Relaxed point defects in CsC2N5 (C2/c)

Each is one defect in a periodic cell, named by the atoms that it adds and removes. Nearby atoms may have rearranged, and its site needn't be the most stable one. Unless it was free, the lattice is the bulk crystal's, which may come from another functional.

One interstitial H atom (C8Cs4HN20, net moment 1 μB), relaxed in r2SCAN with the lattice free:
33
Lattice="0.9397 5.582 6.0754 0.5432 -5.5165 6.0657 6.8171 0.2443 -11.9698" pbc="T T T"
N 5.658 0.325 -4.816
N 6.064 -0.927 -4.645
C 6.722 1.058 -4.455
C 6.769 2.47 -4.477
N 6.836 3.625 -4.492
Cs 6.315 -4.121 -4.368
N 7.309 -0.944 -4.204
N 7.758 0.298 -4.07
N 3.869 0.153 -1.789
N 4.368 1.378 -1.677
N 4.737 -3.208 -1.37
C 4.805 -2.052 -1.393
C 4.887 -0.644 -1.427
N 5.625 1.318 -1.27
Cs 5.123 4.482 -1.35
N 5.989 0.052 -1.101
H 2.102 0.822 0.021
N 2.389 0.521 0.951
N 2.676 -0.846 1.075
Cs 3.056 -4.139 1.527
C 3.456 1.181 1.577
C 3.6 2.545 1.64
N 3.697 3.719 1.662
N 3.739 -0.937 1.814
N 4.258 0.231 2.146
N 0.497 -0.198 4.112
N 0.925 1.049 4.248
Cs 1.781 4.146 4.363
C 1.511 -0.939 4.589
N 1.472 -3.503 4.727
C 1.49 -2.347 4.661
N 2.137 1.055 4.782
N 2.539 -0.185 5.011

One interstitial Li atom (C16Cs8LiN40, net moment 1 μB), relaxed in r2SCAN with the lattice free:
65
Lattice="7.6061 5.5115 -5.8429 7.5159 16.667 -5.8318 1.4365 -0.0053 11.9598" pbc="T T T"
N 11.471 16.535 -7.544
N 11.897 17.787 -7.422
N 13.167 17.799 -7.055
N 9.51 10.986 -6.96
N 9.701 16.778 -4.62
N 6.077 9.917 -4.522
N 10.115 15.526 -4.476
Cs 6.706 6.77 -4.332
C 6.682 11.92 -4.336
Cs 10.743 12.492 -4.304
C 6.663 13.332 -4.325
N 6.654 14.489 -4.31
C 10.794 17.508 -4.325
N 14.304 21.006 -4.323
N 7.35 9.934 -4.164
N 11.387 15.503 -4.114
N 7.766 11.189 -4.035
N 11.856 16.737 -4.007
N 8.021 16.536 -1.616
Cs 5.013 4.301 -1.518
N 8.544 6.631 -1.52
N 4.979 7.716 -1.367
C 4.959 8.874 -1.379
C 4.942 10.286 -1.389
Cs 9.073 9.802 -1.265
N 9.13 13.226 -1.323
C 9.114 14.384 -1.321
C 9.102 15.796 -1.324
N 13.379 18.684 -1.197
C 13.391 19.857 -1.193
N 6.007 11.044 -1.083
N 10.177 16.55 -1.046
N 10.527 11.17 1.296
N 6.276 5.581 1.362
C 3.35 2.235 1.502
N 3.478 3.392 1.521
C 7.334 6.391 1.615
C 7.303 7.791 1.597
N 7.302 8.957 1.565
Cs 11.561 17.898 1.644
C 11.572 11.927 1.668
Cs 7.417 12.293 1.659
C 11.554 13.339 1.669
N 11.527 14.496 1.677
N 7.974 15.565 1.836
N 8.449 5.669 1.894
Li 4.963 4.362 2.348
N 4.794 5.298 4.091
N 5.152 6.582 4.268
N 8.825 10.97 4.315
N 9.249 12.221 4.459
C 5.835 4.586 4.63
N 9.91 7.659 4.647
C 9.9 8.816 4.648
Cs 5.689 9.816 4.554
Cs 9.769 15.427 4.636
N 2.217 1.128 4.659
C 9.891 10.229 4.653
N 6.315 6.642 4.858
N 10.507 12.227 4.865
N 6.797 5.422 5.102
N 3.354 4.414 7.3
N 7.058 11.152 7.318
N 4.597 4.423 7.746
N 5.017 5.674 7.894

One interstitial F atom (C16Cs8FN40, net moment 1 μB), relaxed in r2SCAN with the lattice free:
65
Lattice="0.0519 -11.1015 0.014 7.7851 16.6196 -5.9759 1.2404 -0.0061 11.8698" pbc="T T T"
N 6.236 9.979 -4.673
Cs 6.922 6.773 -4.503
C 6.896 11.968 -4.514
C 6.907 13.38 -4.509
N 6.915 14.537 -4.504
N 7.52 9.968 -4.359
N 7.972 11.212 -4.249
N 8.183 16.414 -1.799
N 4.047 -0.187 -1.749
N 4.482 1.064 -1.645
Cs 5.13 4.245 -1.523
N 5.116 7.606 -1.53
C 5.1 8.763 -1.525
C 5.087 10.175 -1.519
N 5.772 1.072 -1.356
N 6.17 10.928 -1.272
N 2.091 -5.779 -1.238
N 2.252 0.12 1.205
N 6.434 5.619 1.197
N 2.714 -1.119 1.325
N 6.88 4.371 1.298
Cs 7.611 12.294 1.394
Cs 3.363 -4.303 1.468
C 3.316 0.887 1.486
C 3.293 2.299 1.483
N 3.279 3.455 1.488
C 7.517 6.367 1.452
C 7.514 7.78 1.452
N 7.51 8.937 1.45
N 8.115 15.476 1.581
N 3.992 -1.095 1.662
N 8.605 5.624 1.702
N 4.408 0.163 1.774
N 4.622 5.519 4.196
N 0.844 -10.045 4.315
N 6.595 2.491 4.274
N 5.107 6.754 4.276
Cs 1.54 -6.823 4.436
N 1.58 -3.482 4.426
C 1.551 -2.326 4.429
C 1.506 -0.914 4.437
C 5.641 3.297 4.405
C 5.691 4.743 4.412
Cs 5.752 9.862 4.396
N 6.405 6.715 4.53
N 2.072 1.1 4.618
F 4.4 2.784 4.555
N 6.807 5.451 4.62
N 2.561 -0.132 4.714
N 7.046 11.226 7.089
N 2.917 -5.489 7.158
N 3.311 4.366 7.24
C 4.006 -4.74 7.39
C 3.995 -3.327 7.39
N 3.978 -2.17 7.389
Cs 3.869 1.181 7.479
N 4.604 4.369 7.513
N 5.045 5.619 7.609
N 1.165 -5.723 10.106
N 1.648 -4.489 10.194
N 2.165 -9.067 10.4
C 2.187 -7.911 10.393
C 2.224 -6.499 10.38
Cs 2.083 -1.33 10.396
N 2.93 -4.525 10.505

One interstitial Ni atom (C16Cs8N40Ni), relaxed in r2SCAN with the lattice free:
65
Lattice="7.3647 -5.1218 -6.0535 -7.1471 16.1744 5.6002 16.3256 0.3286 0.2387" pbc="T T T"
N 10.605 -1.702 -4.717
C 10.575 -2.856 -4.639
C 18.82 -2.998 -4.383
N 18.978 -1.855 -4.305
N 15.075 -0.902 -4.053
N 15.592 0.297 -3.764
N 12.188 0.252 -2.063
N 9.324 2.845 -2.099
Cs 9.071 -0.521 -1.948
C 9.288 3.99 -1.939
N 3.97 -0.067 -1.804
N 12.583 1.496 -1.821
Cs 5.214 4.354 -1.792
N 16.288 5.788 -1.807
N 4.446 1.168 -1.702
Cs 13.222 4.617 -1.68
C 9.219 5.387 -1.741
C 4.97 -0.838 -1.355
C 13.061 -0.504 -1.379
C 17.32 5.014 -1.439
N 2.105 5.399 -1.432
N 18.062 6.982 -1.421
C 17.245 3.609 -1.309
Cs 17.063 -0.918 -1.24
N 5.674 1.139 -1.212
N 17.19 2.459 -1.2
N 6.038 -0.117 -0.978
N 13.643 1.486 -1.032
N 9.458 7.301 -0.91
N 9.863 6.04 -0.76
N 13.973 0.236 -0.733
Ni 9.219 8.54 0.524
N 10.37 11.25 0.543
N 2.419 11.136 0.584
N 10.54 9.941 0.711
N 6.611 5.641 0.783
N 2.799 9.905 0.893
N 6.755 4.346 1.113
N 14.475 6.041 1.091
C -0.767 6.455 1.13
C -0.735 7.865 1.087
N -0.698 9.021 1.09
C 11.455 11.785 1.127
C 3.4 11.911 1.07
Cs -0.699 12.334 1.062
Cs 3.571 6.768 1.218
N 14.882 4.794 1.297
N -0.178 4.461 1.439
C 7.911 7.662 1.437
N 11.69 9.704 1.358
Cs 7.437 12.159 1.443
N 0.284 5.706 1.495
C 7.522 6.275 1.533
N 3.954 9.937 1.538
N 12.277 10.852 1.633
N 4.363 11.192 1.67
N 7.927 8.78 1.944
Cs 11.403 6.529 1.975
N 1.096 11.326 3.564
N 1.268 12.522 4.092
N -2.285 12.771 4.243
C 5.877 14.258 4.248
N 9.424 12.138 4.269
N 5.846 13.102 4.26
C -2.233 13.925 4.264

One interstitial Be atom (BeC16Cs8N40, net moment 2 μB), relaxed in r2SCAN with the lattice free:
65
Lattice="0.3771 11.0985 0.0258 -6.6733 16.3766 6.0101 8.3055 -16.3178 6.5189" pbc="T T T"
Cs -0.447 12.356 1.413
C -0.406 6.542 1.582
C -0.248 7.93 1.691
N -0.155 9.087 1.762
N -0.358 4.454 1.923
N 0.084 5.611 2.414
N -2.704 16.483 3.854
N 0.65 0.078 4.102
N -2.317 17.72 4.141
N 4.412 -5.613 4.266
N 1.086 1.301 4.372
N 4.884 -4.396 4.484
Cs -2.024 9.778 4.554
N -2.046 13.146 4.606
C -1.972 14.3 4.615
C -1.905 15.711 4.609
C 1.552 -0.723 4.692
N 1.806 7.809 4.684
C 1.861 8.965 4.7
C 5.303 -6.443 4.836
Cs 5.471 -1.387 4.768
Cs 1.826 4.382 4.842
C 5.137 -7.883 4.856
N -4.759 21.795 4.894
N -1.712 6.591 4.999
N 5.886 -8.805 5.131
N 2.196 1.236 5.089
N 6.012 -4.476 5.181
N 2.521 -0.03 5.31
N -1.425 5.335 5.318
N 6.307 -5.747 5.413
Be 7.079 -9.716 5.556
N -4.345 16.56 6.967
N 7.189 -10.36 7.102
N -0.563 11.19 7.19
N -3.987 15.312 7.243
N 7.25 -11.685 7.357
N -0.207 9.927 7.384
N 3.232 5.872 7.482
C -3.465 18.721 7.649
N -3.462 19.878 7.641
N 3.575 4.611 7.714
Cs -3.643 12.128 7.684
C -3.467 17.308 7.654
C 0.105 2.205 7.779
N 0.163 3.36 7.833
Cs 0.089 6.784 7.756
C 0.428 11.894 7.759
C 3.891 -4.52 7.935
C 3.997 -3.114 7.891
N 4.123 -1.963 7.856
Cs 3.988 1.46 7.908
N 0.943 9.874 8.035
N -2.945 15.312 8.055
N 4.382 -6.535 8.275
N 1.374 11.102 8.288
N -2.589 16.559 8.338
N 4.85 -5.307 8.447
N 1.465 5.748 10.584
N 2.239 2.282 10.815
N 2.087 6.98 10.844
Cs 2.443 -1.04 10.921
C 2.317 3.45 10.878
C 2.428 4.83 10.952
N 3.284 6.753 11.353

One interstitial Na atom (C16Cs8N40Na, net moment 1 μB), relaxed in r2SCAN with the lattice free:
65
Lattice="7.2779 -5.0137 -5.9627 -6.683 16.0254 5.8424 1.4487 -0.061 12.3297" pbc="T T T"
Cs 6.353 -3.767 -4.447
N 3.887 0.23 -1.726
N 4.401 1.449 -1.633
C 4.9 -0.575 -1.369
C 4.797 -1.982 -1.318
N 2.177 5.473 -1.177
N 2.24 0.326 1.189
N 2.595 -0.946 1.336
N -1.242 4.416 1.254
C -0.376 7.778 1.33
N -0.275 8.93 1.297
C -0.48 6.371 1.382
C 3.331 1.009 1.572
C 3.453 2.414 1.574
N 3.596 3.564 1.587
N 0.019 4.347 1.646
C 7.324 -4.461 1.715
N 0.533 5.566 1.738
N 3.836 -1.024 1.785
N 4.333 0.195 1.947
N 0.452 0.078 4.105
C 1.696 8.722 4.122
N 1.629 7.552 4.186
N 1.118 1.183 4.443
Cs 1.878 4.254 4.485
Cs -1.937 9.562 4.46
N -1.988 12.892 4.558
Cs 5.765 -0.7 4.719
N -1.616 6.393 4.722
N 2.494 -0.441 4.882
N 2.314 0.883 4.899
N -1.266 5.125 4.9
N 0.05 9.589 7.134
N -0.43 10.822 7.218
N 3.557 4.851 7.443
N 1.346 9.586 7.408
Cs -3.676 11.896 7.439
N 3.377 6.175 7.457
Cs 0.099 6.437 7.625
N 1.159 -0.192 7.81
C 0.031 1.954 7.839
Cs 3.989 1.481 7.859
N 0.04 3.105 7.968
N 4.24 -1.817 8.156
C -5.36 15.107 10.218
N -1.454 7.645 10.34
N 1.532 5.543 10.393
C -1.444 8.797 10.468
N -2.571 10.943 10.494
N 2.029 6.761 10.555
C -1.459 10.197 10.628
N 2.27 2.174 10.756
C 2.413 3.324 10.768
C 2.535 4.729 10.769
N -2.163 12.177 10.774
N 3.27 6.684 11.005
N -0.388 10.94 10.967
N -0.868 12.173 11.049
Na -4.049 13.385 12.076
N -0.144 5.624 13.405
N -2.526 9.566 13.866
C -2.732 11.667 13.928
C -2.509 13.038 14.062
N -1.861 10.672 14.203
Cs -4.418 14.88 16.707

One interstitial B atom (BC16Cs8N40, net moment 1 μB), relaxed in r2SCAN with the lattice free:
65
Lattice="0.3294 -11.1179 0.0649 7.233 16.4826 -6.2451 8.4719 16.3625 6.0555" pbc="T T T"
N 5.918 9.81 -4.737
C 6.522 11.816 -4.579
Cs 6.757 6.645 -4.506
N 7.218 9.836 -4.495
C 6.482 13.228 -4.548
N 6.438 14.384 -4.53
N 7.635 11.093 -4.387
N 12.65 23.354 -2.356
N 11.685 22.507 -2.25
N 7.716 16.38 -1.944
N 4.013 -0.299 -1.811
N 8.486 6.513 -1.794
N 11.872 21.26 -1.793
N 4.377 0.971 -1.684
Cs 9.07 9.733 -1.689
Cs 4.839 4.178 -1.605
N 4.962 7.572 -1.642
C 4.895 8.727 -1.634
C 4.809 10.136 -1.615
C 8.763 14.233 -1.46
C 8.759 15.644 -1.536
Cs 12.464 26.351 -1.537
N 5.658 1.046 -1.364
N 8.786 13.079 -1.389
N 9.403 17.645 -1.422
C 13.13 20.923 -1.449
N 14.207 21.658 -1.367
N 5.843 10.944 -1.335
N 9.817 16.403 -1.206
C 13.24 19.495 -1.212
N 13.319 18.349 -1.103
N 7.303 8.673 1.014
N 2.253 0.092 1.114
N 6.295 5.328 1.071
C 7.33 7.524 1.146
N 10.284 10.869 1.165
N 10.455 20.763 1.192
Cs 3.516 -4.324 1.325
N 2.706 -1.148 1.266
C 7.348 6.121 1.323
N 13.915 27.411 1.258
N 6.727 4.111 1.381
C 11.332 11.666 1.429
C 3.274 0.861 1.524
C 3.232 2.274 1.526
N 3.183 3.429 1.516
Cs 7.202 12.027 1.462
C 11.246 13.075 1.459
N 11.155 14.229 1.481
Cs 11.15 17.648 1.532
N 11.74 20.822 1.493
N 12.122 22.089 1.612
N 3.938 -1.122 1.743
N 7.65 15.291 1.738
N 8.406 5.432 1.781
N 4.331 0.135 1.921
C 8.684 8.186 4.109
N 8.354 10.588 4.281
B 6.73 6.502 4.396
C 9.164 9.511 4.361
N 9.173 11.625 4.435
N 7.715 7.533 4.454
N 10.445 9.867 4.547
Cs 9.47 14.792 4.518
N 10.411 11.197 4.614

One interstitial Fe atom (C16Cs8FeN40, net moment 2 μB), relaxed in r2SCAN with the lattice free:
65
Lattice="7.6584 5.3779 -5.9156 7.5284 16.5545 -5.7051 1.3237 0.2217 12.1573" pbc="T T T"
N 14.303 19.831 -10.054
N 11.557 16.298 -7.562
N 11.987 17.548 -7.433
N 9.532 10.777 -7.086
N 13.248 17.553 -7.036
N 6.073 9.887 -4.47
N 10.13 15.302 -4.455
N 9.921 16.612 -4.534
Cs 6.936 6.694 -4.394
Cs 10.767 12.113 -4.309
C 6.681 11.885 -4.214
C 6.662 13.297 -4.17
N 7.335 9.891 -4.082
C 11.089 17.156 -4.146
N 11.371 15.066 -4.05
C 11.433 18.539 -4.041
N 7.753 11.14 -3.908
N 11.994 16.212 -3.836
N 15.292 20.903 -3.739
Cs 4.973 4.204 -1.492
N 8.526 6.581 -1.433
N 7.988 16.504 -1.387
N 13.1 18.978 -1.387
N 4.982 7.606 -1.283
C 4.969 8.763 -1.296
Cs 9.234 9.809 -1.273
C 4.962 10.176 -1.307
N 9.125 13.204 -1.209
C 9.114 14.36 -1.18
C 9.084 15.773 -1.131
N 6.025 10.927 -0.978
N 10.141 16.535 -0.813
N 3.626 3.126 1.273
N 7.694 8.939 1.492
N 10.53 11.18 1.494
N 6.172 5.811 1.61
C 7.552 7.795 1.564
C 7.371 6.4 1.675
Cs 7.466 12.17 1.665
N 6.453 4.53 1.807
C 11.566 11.954 1.85
N 8.365 5.519 1.887
C 11.495 13.365 1.907
Cs 11.51 17.94 1.901
N 11.413 14.518 1.952
Fe 5.024 3.254 2.539
C 5.572 3.642 4.326
N 8.719 10.97 4.439
N 4.643 5.838 4.543
C 9.86 8.83 4.602
N 9.113 12.222 4.648
C 9.812 10.239 4.708
N 2.144 1.221 4.822
C 5.678 4.999 4.75
N 5.14 7.039 4.825
Cs 5.58 10.113 4.909
N 10.38 12.239 5.021
Cs 9.704 15.462 4.96
N 6.791 5.65 5.115
N 6.41 6.934 5.148
N 3.352 4.567 7.491
N 6.95 11.357 7.592
N 4.615 4.601 7.874
N 5.002 5.859 8.058
N 2.241 2.3 10.424
